Relaxed structures from a DFT study of Ta(OMe)5 adsorbed on hydroxylated α-Al2O3(0001), with 15.3 bridging OH per nm²

They can include metastable forms and reference structures, such as a clean host or a free molecule. Learned potentials proposed many of the starting structures, and made any amorphous part.

The free adsorbate (C5H15O5Ta), relaxed in r2SCAN+rVV10:
26
C5H15O5Ta
Ta 0.158 0.114 0.333
C 2.922 -1.381 0.373
O 1.752 -0.794 0.862
H 3.726 -1.269 1.105
H 3.219 -0.896 -0.563
H 2.773 -2.45 0.185
C -0.469 -2.855 0.742
O -0.817 -1.536 0.391
H -1.254 -3.277 1.375
H 0.479 -2.883 1.287
H -0.381 -3.471 -0.157
C 0.828 1.457 -2.344
O 1.135 0.662 -1.224
H 0.834 0.843 -3.249
H -0.154 1.929 -2.239
H 1.585 2.239 -2.453
C -2.543 0.488 -1.214
O -1.441 0.856 -0.437
H -3.395 1.133 -0.983
H -2.816 -0.553 -1.007
H -2.318 0.585 -2.282
C -0.804 2.253 2.317
O 0.076 1.266 1.83
H -0.255 3.185 2.47
H -1.619 2.425 1.608
H -1.221 1.931 3.274

A slab (Al49C5H36O89Ta), relaxed in r2SCAN+rVV10 with the first 35 atoms held:
180
Lattice="12.5758 0 0 -6.2879 10.891 0 0 0 31" pbc="T T F"
Al 0.001 0 5
Al 8.085 1.556 5
Al 3.594 3.112 5
Al -0.897 4.668 5
Al 7.187 6.224 5
Al 2.696 7.78 5
Al -1.796 9.335 5
O 11.002 0.59 5.137
O 1.299 1.069 5.137
O 3.871 1.453 5.137
O 6.511 2.146 5.137
O 9.383 2.625 5.137
O -0.621 3.009 5.137
O 2.019 3.702 5.137
O 4.892 4.181 5.137
O 7.464 4.565 5.137
O -2.472 5.258 5.137
O 0.401 5.737 5.137
O 2.972 6.121 5.137
O 5.612 6.814 5.137
O -4.091 7.293 5.137
O -1.519 7.677 5.137
O 1.121 8.369 5.137
O 3.994 8.848 5.137
O 6.565 9.233 5.137
O -3.37 9.925 5.137
O -0.498 10.404 5.137
O 2.074 10.789 5.137
Al 5.391 1.038 6.002
Al 0.899 2.594 6.002
Al 8.984 4.149 6.002
Al 4.492 5.705 6.002
Al 0.001 7.261 6.002
Al -4.49 8.817 6.002
Al 3.594 10.373 6.002
Al 2.696 0.519 6.279
Al 10.779 2.075 6.279
Al 6.289 3.631 6.283
Al 1.798 5.188 6.279
Al -2.695 6.742 6.283
Al 5.391 8.297 6.282
Al 0.901 9.854 6.28
O 4.277 0.062 7.279
O 6.788 0.555 7.282
O 9.597 0.931 7.279
O -0.222 1.623 7.273
O 2.297 2.115 7.275
O 5.105 2.486 7.281
O 7.869 3.177 7.28
O 10.381 3.671 7.277
O 0.612 4.046 7.277
O 3.378 4.731 7.278
O 5.892 5.225 7.28
O 8.7 5.601 7.279
O -1.114 6.291 7.279
O 1.4 6.781 7.276
O 4.21 7.154 7.278
O 6.972 7.845 7.281
O -3.093 8.346 7.287
O -0.279 8.716 7.282
O 2.481 9.398 7.28
O 4.992 9.892 7.276
O -4.771 10.269 7.284
Al 12.568 0 8.144
Al -1.788 9.337 8.147
Al 8.087 1.555 8.153
Al 3.592 3.112 8.152
Al -0.903 4.67 8.152
Al 7.19 6.223 8.157
Al 2.7 7.773 8.151
Al 5.393 1.041 8.612
Al 0.887 2.61 8.598
Al 8.98 4.149 8.615
Al 4.495 5.697 8.615
Al 0.002 7.258 8.613
Al -4.489 8.816 8.618
Al 3.587 10.368 8.613
O 1.079 0.97 9.431
O -1.527 7.9 9.449
O 8.358 0.114 9.466
O 11.18 0.47 9.471
O 3.862 1.645 9.459
O 6.704 2.031 9.464
O 9.201 2.515 9.465
O -0.624 3.233 9.462
O 2.207 3.584 9.457
O 4.706 4.06 9.464
O 7.465 4.786 9.47
O -2.287 5.145 9.468
O 0.219 5.629 9.464
O 2.977 6.338 9.463
O 5.799 6.698 9.469
O 8.3 7.186 9.465
O 1.315 8.251 9.459
O 3.814 8.739 9.466
O 6.568 9.456 9.465
O -3.169 9.847 9.495
O -0.697 10.312 9.494
Al 2.623 0.546 10.311
Al 10.78 2.071 10.386
Al 6.293 3.625 10.406
Al 1.807 5.175 10.385
Al -2.692 6.736 10.406
Al 5.395 8.291 10.387
Al 0.91 9.837 10.394
Al 12.55 0.011 10.723
Al 8.067 1.566 10.723
Al 3.587 3.117 10.732
Al -0.914 4.689 10.722
Al 7.169 6.238 10.732
Al 2.679 7.791 10.723
Al -1.793 9.318 10.717
O 2.468 1.959 11.535
O 5.128 2.66 11.531
O -0.248 8.839 11.527
O -4.742 10.462 11.549
O 6.93 0.439 11.603
O 9.609 1.092 11.567
O -0.414 1.541 11.623
H 0.327 2.171 11.621
O 7.679 3.093 11.624
O -2.041 3.552 11.607
H 8.431 3.709 11.645
O 0.625 4.199 11.571
O 3.168 4.636 11.627
O 6.031 5.115 11.6
O 8.709 5.765 11.578
O -1.32 6.202 11.626
O 1.563 6.652 11.613
O 4.222 7.323 11.571
O 6.775 7.77 11.626
O -2.957 8.231 11.554
H 7.536 8.378 11.62
O 2.281 9.314 11.627
O 5.157 9.773 11.625
H 5.002 0.524 11.7
H 3.935 5.233 11.66
H -0.592 6.845 11.672
H 3.028 9.934 11.656
O -2.039 10.812 11.915
H -1.649 3.27 12.437
H 1.976 6.361 12.43
H -0.124 9.12 12.444
H 5.577 9.472 12.435
H -4.584 10.791 12.447
H 7.216 0.137 12.471
H 9.767 1.338 12.478
H 2.566 1.708 12.465
H 5.245 2.528 12.478
H 0.78 4.5 12.466
H 6.34 4.808 12.455
H 8.903 6.025 12.478
H 4.378 7.596 12.475
H -2.778 8.147 12.501
H 7.092 2.423 13.798
O 2.48 0.686 13.92
O 5.262 1.528 14.07
O -0.296 9.804 14.111
Ta -2.017 10.737 14.091
H -4.879 8.941 14.153
O -2.81 8.945 14.162
H 0.522 1.156 14.326
H 1.158 8.387 14.391
H -0.52 7.799 14.547
C 6.51 1.936 14.587
H -4.105 7.449 14.723
C -4.033 8.542 14.726
C 1.504 1.179 14.809
C 0.157 8.634 14.756
H 7.069 1.07 14.961
H 1.731 2.215 15.084
H 6.364 2.642 15.41
H 1.475 0.576 15.722
H 0.192 8.794 15.839
H -4.107 8.893 15.762
O -2.188 10.847 15.993
H 4.153 1.967 16.478
C 4.211 0.979 16.946
H 5.168 0.899 17.473
H 3.406 0.89 17.682

A slab (Al49C5H36O89Ta), relaxed in r2SCAN+rVV10 with the first 35 atoms held:
180
Lattice="12.5758 0 0 -6.2879 10.891 0 0 0 31" pbc="T T F"
Al 0.001 0 5
Al 8.085 1.556 5
Al 3.594 3.112 5
Al -0.897 4.668 5
Al 7.187 6.224 5
Al 2.696 7.78 5
Al -1.796 9.335 5
O 11.002 0.59 5.137
O 1.299 1.069 5.137
O 3.871 1.453 5.137
O 6.511 2.146 5.137
O 9.383 2.625 5.137
O -0.621 3.009 5.137
O 2.019 3.702 5.137
O 4.892 4.181 5.137
O 7.464 4.565 5.137
O -2.472 5.258 5.137
O 0.401 5.737 5.137
O 2.972 6.121 5.137
O 5.612 6.814 5.137
O -4.091 7.293 5.137
O -1.519 7.677 5.137
O 1.121 8.369 5.137
O 3.994 8.848 5.137
O 6.565 9.233 5.137
O -3.37 9.925 5.137
O -0.498 10.404 5.137
O 2.074 10.789 5.137
Al 5.391 1.038 6.002
Al 0.899 2.594 6.002
Al 8.984 4.149 6.002
Al 4.492 5.705 6.002
Al 0.001 7.261 6.002
Al -4.49 8.817 6.002
Al 3.594 10.373 6.002
Al 2.696 0.519 6.279
Al 10.779 2.075 6.279
Al 6.289 3.631 6.283
Al 1.798 5.188 6.28
Al -2.695 6.742 6.283
Al 5.391 8.297 6.282
Al 0.901 9.854 6.28
O 4.277 0.062 7.279
O 6.788 0.555 7.282
O 9.597 0.931 7.279
O -0.222 1.623 7.273
O 2.297 2.115 7.275
O 5.105 2.486 7.281
O 7.869 3.176 7.28
O 10.381 3.671 7.277
O 0.611 4.046 7.277
O 3.378 4.732 7.278
O 5.892 5.225 7.28
O 8.7 5.601 7.279
O -1.114 6.291 7.279
O 1.4 6.781 7.276
O 4.21 7.154 7.278
O 6.972 7.845 7.281
O -3.093 8.346 7.287
O -0.28 8.716 7.282
O 2.481 9.398 7.28
O 4.992 9.892 7.277
O -4.771 10.268 7.284
Al 12.569 0 8.143
Al -1.788 9.337 8.148
Al 8.087 1.555 8.153
Al 3.592 3.112 8.152
Al -0.903 4.67 8.152
Al 7.19 6.223 8.157
Al 2.7 7.773 8.151
Al 5.393 1.041 8.612
Al 0.887 2.61 8.598
Al 8.98 4.149 8.615
Al 4.495 5.697 8.615
Al 0.001 7.258 8.613
Al -4.489 8.816 8.618
Al 3.587 10.368 8.613
O 1.079 0.97 9.431
O -1.528 7.9 9.449
O 8.358 0.114 9.466
O 11.18 0.47 9.471
O 3.862 1.645 9.46
O 6.704 2.031 9.464
O 9.201 2.515 9.465
O -0.624 3.233 9.462
O 2.207 3.585 9.456
O 4.707 4.06 9.465
O 7.465 4.786 9.47
O -2.287 5.145 9.468
O 0.219 5.629 9.464
O 2.977 6.338 9.463
O 5.799 6.697 9.47
O 8.3 7.185 9.465
O 1.315 8.251 9.459
O 3.814 8.739 9.466
O 6.568 9.456 9.466
O -3.17 9.848 9.495
O -0.698 10.312 9.495
Al 2.623 0.547 10.312
Al 10.78 2.071 10.386
Al 6.293 3.624 10.406
Al 1.807 5.176 10.385
Al -2.693 6.736 10.406
Al 5.395 8.29 10.387
Al 0.91 9.837 10.394
Al 12.55 0.011 10.723
Al 8.067 1.565 10.723
Al 3.587 3.117 10.731
Al -0.914 4.69 10.722
Al 7.169 6.238 10.732
Al 2.679 7.791 10.723
Al -1.793 9.318 10.717
O 2.467 1.961 11.533
O 5.128 2.659 11.532
O -0.248 8.84 11.526
O 6.931 0.438 11.605
O 9.609 1.092 11.567
O -0.414 1.541 11.623
H 0.327 2.171 11.621
O 7.679 3.093 11.625
O -2.041 3.552 11.607
H 8.431 3.709 11.645
O 0.625 4.199 11.571
O 3.168 4.636 11.627
O 6.031 5.115 11.601
O 8.709 5.764 11.577
O -1.32 6.202 11.626
O 1.563 6.652 11.613
O 4.222 7.323 11.571
O 6.775 7.77 11.626
O -2.958 8.231 11.551
H 7.535 8.378 11.621
O 2.281 9.314 11.626
O 5.157 9.773 11.625
O -4.743 10.464 11.553
H 4.998 0.525 11.704
H 3.935 5.234 11.661
H -0.593 6.846 11.671
H 3.03 9.933 11.656
O -2.044 10.811 11.914
H -1.648 3.27 12.436
H 1.976 6.362 12.43
H -0.126 9.115 12.446
H 5.577 9.472 12.435
H -4.594 10.802 12.448
H 7.228 0.133 12.468
H 9.768 1.339 12.477
H 2.564 1.713 12.464
H 5.249 2.53 12.479
H 0.779 4.502 12.466
H 6.341 4.808 12.455
H 8.907 6.02 12.478
H 4.378 7.596 12.475
H -2.805 8.158 12.504
H 7.11 2.39 13.792
O 2.48 0.72 13.923
O 5.277 1.504 14.075
O -0.338 9.761 14.118
Ta -2.035 10.734 14.092
O -2.875 8.963 14.152
H -4.942 9.075 14.181
H 0.536 1.232 14.342
H -0.588 7.746 14.495
H 1.096 8.336 14.459
C 6.537 1.889 14.579
H -4.248 7.509 14.637
C -4.111 8.592 14.71
C 1.524 1.246 14.813
C 0.074 8.576 14.765
H 7.094 1.01 14.926
H 1.773 2.283 15.066
H 6.41 2.577 15.421
H 1.495 0.66 15.737
H -4.149 8.881 15.767
H 0.04 8.711 15.851
O -2.205 10.837 15.994
H 4.186 1.949 16.505
C 4.244 0.953 16.957
H 5.217 0.852 17.45
H 3.463 0.866 17.719

A slab (Al49C5H36O89Ta), relaxed in r2SCAN+rVV10 with the first 35 atoms held:
180
Lattice="12.5758 0 0 -6.2879 10.891 0 0 0 31" pbc="T T F"
Al 0.001 0 5
Al 8.085 1.556 5
Al 3.594 3.112 5
Al -0.897 4.668 5
Al 7.187 6.224 5
Al 2.696 7.78 5
Al -1.796 9.335 5
O 11.002 0.59 5.137
O 1.299 1.069 5.137
O 3.871 1.453 5.137
O 6.511 2.146 5.137
O 9.383 2.625 5.137
O -0.621 3.009 5.137
O 2.019 3.702 5.137
O 4.892 4.181 5.137
O 7.464 4.565 5.137
O -2.472 5.258 5.137
O 0.401 5.737 5.137
O 2.972 6.121 5.137
O 5.612 6.814 5.137
O -4.091 7.293 5.137
O -1.519 7.677 5.137
O 1.121 8.369 5.137
O 3.994 8.848 5.137
O 6.565 9.233 5.137
O -3.37 9.925 5.137
O -0.498 10.404 5.137
O 2.074 10.789 5.137
Al 5.391 1.038 6.002
Al 0.899 2.594 6.002
Al 8.984 4.149 6.002
Al 4.492 5.705 6.002
Al 0.001 7.261 6.002
Al -4.49 8.817 6.002
Al 3.594 10.373 6.002
Al 2.696 0.52 6.279
Al 10.778 2.075 6.279
Al 6.289 3.631 6.283
Al 1.798 5.188 6.279
Al -2.695 6.742 6.283
Al 5.391 8.297 6.282
Al 0.901 9.854 6.28
O 4.276 0.062 7.279
O 6.788 0.555 7.281
O 9.596 0.931 7.279
O -0.222 1.623 7.274
O 2.296 2.115 7.275
O 5.105 2.486 7.28
O 7.869 3.177 7.28
O 10.381 3.671 7.277
O 0.612 4.046 7.277
O 3.378 4.732 7.277
O 5.892 5.226 7.279
O 8.7 5.602 7.279
O -1.114 6.29 7.279
O 1.4 6.78 7.276
O 4.21 7.154 7.278
O 6.972 7.846 7.282
O -3.093 8.347 7.287
O -0.279 8.715 7.281
O 2.481 9.398 7.279
O 4.992 9.892 7.277
O -4.771 10.269 7.285
Al 12.568 0 8.145
Al -1.787 9.337 8.147
Al 8.086 1.555 8.154
Al 3.593 3.112 8.152
Al -0.903 4.669 8.152
Al 7.19 6.222 8.156
Al 2.7 7.773 8.151
Al 5.393 1.042 8.611
Al 0.888 2.609 8.599
Al 8.98 4.148 8.615
Al 4.495 5.698 8.614
Al 0.002 7.258 8.612
Al -4.489 8.817 8.617
Al 3.586 10.369 8.613
O 1.081 0.969 9.434
O -1.529 7.899 9.448
O 8.358 0.114 9.466
O 11.18 0.471 9.471
O 3.862 1.645 9.457
O 6.705 2.032 9.46
O 9.2 2.516 9.466
O -0.624 3.232 9.463
O 2.207 3.584 9.458
O 4.706 4.062 9.462
O 7.465 4.787 9.469
O -2.287 5.144 9.468
O 0.219 5.629 9.465
O 2.978 6.338 9.463
O 5.8 6.699 9.468
O 8.302 7.187 9.467
O 1.315 8.251 9.458
O 3.813 8.74 9.466
O 6.57 9.457 9.468
O -3.173 9.845 9.503
O -0.699 10.31 9.491
Al 2.625 0.547 10.315
Al 10.779 2.071 10.387
Al 6.293 3.625 10.406
Al 1.807 5.176 10.385
Al -2.691 6.735 10.404
Al 5.393 8.291 10.386
Al 0.909 9.836 10.394
Al 12.549 0.013 10.724
Al 8.064 1.567 10.726
Al 3.589 3.118 10.731
Al -0.914 4.688 10.723
Al 7.17 6.237 10.731
Al 2.679 7.792 10.723
Al -1.793 9.318 10.716
O 2.471 1.96 11.536
O 5.13 2.668 11.524
O -0.248 8.835 11.523
O 6.922 0.439 11.595
O 9.607 1.092 11.567
O -0.416 1.542 11.624
H 0.326 2.172 11.625
O 7.674 3.092 11.63
O -2.041 3.552 11.608
O 0.625 4.199 11.572
O 3.168 4.637 11.628
O 6.031 5.12 11.599
O 8.71 5.766 11.576
O -1.319 6.203 11.626
O 1.565 6.652 11.614
O 4.222 7.325 11.572
O 6.779 7.774 11.62
O -2.953 8.23 11.564
H 7.535 8.387 11.6
O 2.279 9.314 11.626
O 5.156 9.774 11.625
O -4.744 10.47 11.568
H 5.016 0.51 11.685
H 8.428 3.705 11.651
H 3.936 5.232 11.662
H -0.59 6.845 11.669
H 3.024 9.937 11.657
O -2.034 10.81 11.908
H -1.649 3.268 12.437
H 1.983 6.357 12.427
H -0.131 9.124 12.44
H 5.575 9.481 12.438
H 7.183 0.147 12.474
H 9.761 1.34 12.478
H 2.598 1.694 12.458
H 5.265 2.509 12.467
H 0.781 4.498 12.467
H 6.335 4.805 12.453
H 8.908 6.01 12.479
H 4.374 7.606 12.474
H -2.732 8.125 12.498
H -4.633 10.82 12.462
H -4.675 8.165 13.764
O 2.534 0.806 13.984
O 5.249 1.619 14.041
O -0.266 9.863 14.046
H 6.896 2.842 14.148
Ta -1.989 10.807 14.092
O -2.867 9.062 14.176
H 1.205 8.466 14.336
H 0.847 1.824 14.567
H 2.363 2.758 14.631
C -4.138 8.626 14.6
C 6.411 2.043 14.715
H 7.119 1.21 14.817
C 1.914 1.773 14.804
H -0.436 7.954 14.812
C 0.268 8.795 14.794
H -4.739 9.465 14.971
H -4.036 7.887 15.401
H 6.15 2.4 15.716
H 0.463 9.115 15.823
H 2.044 1.517 15.86
O 4.293 0.02 16.002
H -2.216 9.004 16.768
C -2.304 10.054 17.067
H -3.327 10.23 17.417
H -1.621 10.242 17.9

A slab (Al49C5H36O89Ta), relaxed in r2SCAN+rVV10 with the first 35 atoms held:
180
Lattice="12.5758 0 0 -6.2879 10.891 0 0 0 31" pbc="T T F"
Al 0.001 0 5
Al 8.085 1.556 5
Al 3.594 3.112 5
Al -0.897 4.668 5
Al 7.187 6.224 5
Al 2.696 7.78 5
Al -1.796 9.335 5
O 11.002 0.59 5.137
O 1.299 1.069 5.137
O 3.871 1.453 5.137
O 6.511 2.146 5.137
O 9.383 2.625 5.137
O -0.621 3.009 5.137
O 2.019 3.702 5.137
O 4.892 4.181 5.137
O 7.464 4.565 5.137
O -2.472 5.258 5.137
O 0.401 5.737 5.137
O 2.972 6.121 5.137
O 5.612 6.814 5.137
O -4.091 7.293 5.137
O -1.519 7.677 5.137
O 1.121 8.369 5.137
O 3.994 8.848 5.137
O 6.565 9.233 5.137
O -3.37 9.925 5.137
O -0.498 10.404 5.137
O 2.074 10.789 5.137
Al 5.391 1.038 6.002
Al 0.899 2.594 6.002
Al 8.984 4.149 6.002
Al 4.492 5.705 6.002
Al 0.001 7.261 6.002
Al -4.49 8.817 6.002
Al 3.594 10.373 6.002
Al 2.696 0.519 6.279
Al 10.778 2.075 6.279
Al 6.289 3.631 6.283
Al 1.798 5.188 6.28
Al -2.695 6.742 6.283
Al 5.391 8.297 6.282
Al 0.901 9.854 6.28
O 4.277 0.062 7.279
O 6.788 0.555 7.282
O 9.596 0.931 7.279
O -0.222 1.623 7.273
O 2.296 2.115 7.275
O 5.105 2.486 7.281
O 7.869 3.177 7.28
O 10.381 3.671 7.277
O 0.611 4.046 7.277
O 3.378 4.732 7.278
O 5.892 5.225 7.28
O 8.7 5.601 7.279
O -1.114 6.291 7.279
O 1.4 6.781 7.276
O 4.21 7.154 7.278
O 6.972 7.845 7.281
O -3.093 8.346 7.287
O -0.28 8.716 7.282
O 2.481 9.398 7.28
O 4.992 9.892 7.276
O -4.771 10.268 7.284
Al 12.568 0 8.143
Al -1.788 9.337 8.148
Al 8.086 1.555 8.153
Al 3.592 3.112 8.152
Al -0.903 4.67 8.152
Al 7.19 6.223 8.157
Al 2.7 7.773 8.151
Al 5.393 1.041 8.612
Al 0.887 2.61 8.598
Al 8.979 4.149 8.615
Al 4.495 5.697 8.615
Al 0.002 7.258 8.613
Al -4.489 8.816 8.618
Al 3.587 10.368 8.613
O 1.079 0.97 9.431
O -1.527 7.9 9.449
O 8.358 0.114 9.466
O 11.18 0.47 9.471
O 3.862 1.645 9.46
O 6.703 2.031 9.464
O 9.2 2.515 9.465
O -0.624 3.233 9.462
O 2.207 3.584 9.457
O 4.706 4.06 9.464
O 7.464 4.786 9.47
O -2.287 5.145 9.468
O 0.219 5.629 9.464
O 2.977 6.338 9.463
O 5.799 6.698 9.469
O 8.3 7.186 9.465
O 1.314 8.251 9.459
O 3.813 8.74 9.466
O 6.568 9.456 9.465
O -3.169 9.847 9.495
O -0.698 10.312 9.495
Al 2.622 0.546 10.311
Al 10.78 2.071 10.386
Al 6.293 3.625 10.406
Al 1.807 5.176 10.385
Al -2.693 6.736 10.406
Al 5.395 8.29 10.387
Al 0.91 9.837 10.395
Al 12.55 0.011 10.723
Al 8.067 1.566 10.723
Al 3.586 3.117 10.731
Al -0.915 4.689 10.722
Al 7.169 6.237 10.732
Al 2.679 7.791 10.724
Al -1.793 9.318 10.717
O 2.467 1.96 11.535
O 5.127 2.66 11.531
O -0.248 8.84 11.528
O -4.742 10.462 11.548
O 6.93 0.439 11.604
O 9.609 1.092 11.567
O -0.414 1.541 11.623
H 0.327 2.171 11.621
O 7.678 3.093 11.625
O -2.041 3.552 11.607
H 8.431 3.709 11.646
O 0.624 4.199 11.571
O 3.168 4.636 11.627
O 6.031 5.115 11.6
O 8.709 5.765 11.577
O -1.32 6.202 11.626
O 1.563 6.652 11.613
O 4.222 7.323 11.571
O 6.775 7.77 11.626
O -2.957 8.231 11.553
H 7.535 8.378 11.62
O 2.281 9.314 11.627
O 5.157 9.773 11.625
H 4.999 0.525 11.702
H 3.935 5.233 11.661
H -0.593 6.845 11.672
H 3.028 9.934 11.656
O -2.042 10.812 11.915
H -1.648 3.27 12.437
H 1.976 6.362 12.43
H -0.125 9.12 12.445
H 5.577 9.472 12.435
H -4.584 10.791 12.446
H 7.219 0.138 12.471
H 9.766 1.34 12.477
H 2.561 1.711 12.465
H 5.243 2.527 12.478
H 0.779 4.501 12.466
H 6.34 4.808 12.455
H 8.905 6.023 12.477
H 4.378 7.596 12.475
H -2.782 8.148 12.502
H 7.084 2.423 13.804
O 2.47 0.684 13.917
O 5.254 1.525 14.07
H -4.894 8.975 14.147
O -0.311 9.797 14.118
Ta -2.027 10.736 14.091
O -2.825 8.945 14.162
H 0.504 1.136 14.305
H 1.147 8.389 14.423
H -0.529 7.785 14.524
C 6.5 1.934 14.591
H -4.148 7.458 14.685
C -4.056 8.549 14.713
C 1.48 1.158 14.801
C 0.134 8.624 14.762
H 7.059 1.069 14.967
H 1.697 2.192 15.093
H 6.349 2.64 15.414
H 1.442 0.542 15.704
H 0.136 8.77 15.847
H -4.126 8.88 15.756
O -2.204 10.849 15.993
H 4.119 1.974 16.46
C 4.173 0.99 16.939
H 5.119 0.919 17.484
H 3.354 0.905 17.66
